Relaxed structures: Pn-3m Cu2O(111) on Fddd Ag2SO4(001)

1 cell of Cu2O(111) on 1 of Ag2SO4(001), with [1-10] along [100]; the film is strained by −2.2% and −3.7% in the plane and +5.1% along its normal. The learned potential PET-MAD placed the film on the substrate, for up to three pairs of terminations. DFT then relaxed up to 6 Å on each side of the interface, with the rest of the substrate held and the rest of the film rigid, and the same atoms of each slab alone.

The interface (12 Ag, 36 Cu, 42 O and 6 S atoms), relaxed in r2SCAN+rVV10:
96
Lattice="5.7743 0 0 -2.8872 5.0776 0 0 0 56" pbc="T T F"
O 2.289 1.649 7.584
O 0.593 3.422 7.586
S 1.444 2.54 8.414
Ag 4.267 0.809 8.514
Ag -1.372 4.308 8.508
O 0.576 1.674 9.289
O 2.321 3.407 9.277
O 3.74 0.867 10.876
O -0.854 4.212 10.876
S 2.887 0 11.729
Ag 0.043 1.814 11.66
Ag 2.838 3.274 11.652
O 2.043 0.868 12.589
O 0.844 4.21 12.589
O -0.6 1.671 14.027
O 3.487 3.407 14.027
Ag 1.444 0.698 14.885
S -1.444 2.539 14.885
Ag 1.444 4.38 14.885
O 3.487 1.671 15.744
O -0.6 3.407 15.744
O 0.844 0.868 17.181
O 2.043 4.21 17.181
S 0 0 18.04
Ag 2.887 1.841 18.04
Ag 0 3.237 18.04
O 4.93 0.868 18.898
O -2.043 4.21 18.898
O 2.288 1.701 20.385
O 0.516 3.354 20.408
Ag 4.298 0.641 21.183
Ag -1.566 4.324 21.203
S 1.397 2.507 21.261
O 0.573 1.569 22.084
O 2.183 3.386 22.164
O 3.465 0.942 23.426
O -0.827 4.029 23.46
S -0.016 4.964 24.274
Ag -0.036 1.674 24.35
Ag 2.984 3.141 24.606
O 1.008 4.243 25.046
O 1.935 0.574 25.252
O -0.933 2.077 26.439
Cu 1.946 0.432 27.142
Cu 3.44 2.929 27.233
Cu 4.86 0.458 27.305
Cu 0.464 2.891 27.317
O 1.968 3.789 27.91
O 1.971 0.358 28.986
Cu 0.523 1.223 29.717
Cu 3.411 1.217 29.732
Cu -0.915 3.757 29.728
Cu 1.983 3.755 29.745
O -0.921 2.077 30.471
O 1.967 3.743 31.58
Cu -0.921 2.061 32.305
Cu 1.969 2.062 32.305
Cu -2.361 4.599 32.302
Cu 0.523 4.601 32.303
O 1.967 0.381 33.034
O -0.92 2.051 34.147
Cu 1.966 0.369 34.877
Cu 4.856 0.37 34.877
Cu 0.526 2.907 34.874
Cu 3.41 2.909 34.875
O 1.967 3.766 35.606
O 1.967 0.358 36.719
Cu 0.523 1.216 37.447
Cu 3.413 1.214 37.446
Cu -0.918 3.755 37.449
Cu 1.966 3.754 37.449
O -0.92 2.073 38.178
O 1.967 3.743 39.291
Cu -0.921 2.061 40.021
Cu 1.969 2.062 40.021
Cu -2.361 4.599 40.018
Cu 0.523 4.601 40.019
O 1.967 0.381 40.75
O -0.92 2.051 41.863
Cu 1.966 0.369 42.593
Cu 4.856 0.37 42.593
Cu 0.526 2.907 42.59
Cu 3.41 2.909 42.591
O 1.967 3.766 43.322
O 1.964 0.341 44.41
Cu 0.495 1.211 45.064
Cu 3.434 1.208 45.067
Cu -0.92 3.746 45.15
Cu 1.971 3.597 45.161
O -0.923 2.065 45.84
O 1.97 3.381 47.001
Cu 4.868 1.231 47.543
Cu 1.971 1.641 47.624
Cu -2.339 4.306 47.633
Cu 0.507 4.309 47.633
O 1.97 0.015 48.412

The strained slab of Pn-3m Cu2O(111) alone (36 Cu and 18 O atoms), relaxed in r2SCAN+rVV10:
54
Lattice="5.7743 0 0 -2.8872 5.0776 0 0 0 35.84" pbc="T T F"
O -1.042 2.467 6.943
Cu 4.807 0.846 7.732
Cu 3.288 3.211 7.721
Cu 0.379 3.28 7.69
Cu 1.663 1.271 7.9
O 1.85 4.178 8.338
O 1.967 0.34 9.516
Cu -0.95 3.756 10.25
Cu 1.922 3.903 10.182
Cu 0.55 1.199 10.31
Cu 3.369 1.232 10.278
O -0.928 2.072 10.953
O 1.956 3.738 12.028
Cu -0.932 2.058 12.776
Cu 1.958 2.06 12.777
Cu -2.372 4.597 12.774
Cu 0.513 4.599 12.775
O 1.957 0.378 13.505
O -0.93 2.048 14.619
Cu 1.955 0.366 15.348
Cu 4.845 0.367 15.349
Cu 0.515 2.904 15.346
Cu 3.4 2.906 15.347
O 1.957 3.763 16.078
O 1.957 0.355 17.191
Cu 0.513 1.214 17.919
Cu 3.402 1.212 17.918
Cu -0.929 3.752 17.921
Cu 1.955 3.751 17.92
O -0.93 2.071 18.65
O 1.957 3.741 19.763
Cu -0.932 2.058 20.493
Cu 1.958 2.06 20.493
Cu -2.372 4.597 20.49
Cu 0.513 4.599 20.491
O 1.957 0.378 21.222
O -0.93 2.048 22.335
Cu 1.955 0.366 23.064
Cu 4.845 0.367 23.065
Cu 0.515 2.904 23.062
Cu 3.4 2.906 23.063
O 1.957 3.763 23.794
O 1.954 0.339 24.882
Cu 0.484 1.209 25.536
Cu 3.423 1.206 25.539
Cu 1.96 3.595 25.633
Cu -0.931 3.744 25.621
O -0.934 2.063 26.312
O 1.96 3.378 27.473
Cu 4.858 1.228 28.015
Cu 1.96 1.638 28.096
Cu -2.349 4.303 28.105
Cu 0.496 4.307 28.105
O 1.959 0.012 28.884
